Relaxed structures: Ag3Sn with Pd on 4 of 18 Ag sites and Bi on 2 of 6 Sn sites

The cell and atoms relaxed within their starting symmetry. The learned potential PET-MAD chose the sites of any additives.

The crystal (Ag14Bi2Pd4Sn4), relaxed in r2SCAN:
24
Lattice="7.0159 0.0911 -0.0559 3.3134 7.0191 0.0323 0.5149 1.6727 9.1949" pbc="T T T"
Ag 4.485 5.183 0.32
Ag 2.399 3.298 0.56
Bi 6.433 2.915 0.931
Ag 4.153 1.017 1.378
Ag 1.339 0.703 1.93
Sn 9.429 5.911 2.232
Ag 6.444 5.549 2.48
Ag 4.197 3.573 2.863
Ag 8.351 3.377 3.296
Ag 6.113 1.379 3.721
Sn 3.089 1.082 4.268
Pd 4.359 6.167 4.364
Pd 8.158 5.962 4.736
Sn 6.11 4.034 5.127
Ag 3.106 3.893 5.529
Pd 0.93 1.938 5.87
Pd 4.907 1.733 6.276
Sn 2.997 6.638 6.713
Ag 6.018 6.663 6.733
Ag 7.943 4.644 7.287
Ag 4.995 4.27 7.838
Bi 2.778 2.304 8.146
Ag 6.76 1.991 8.516
Ag 8.01 7.135 8.879
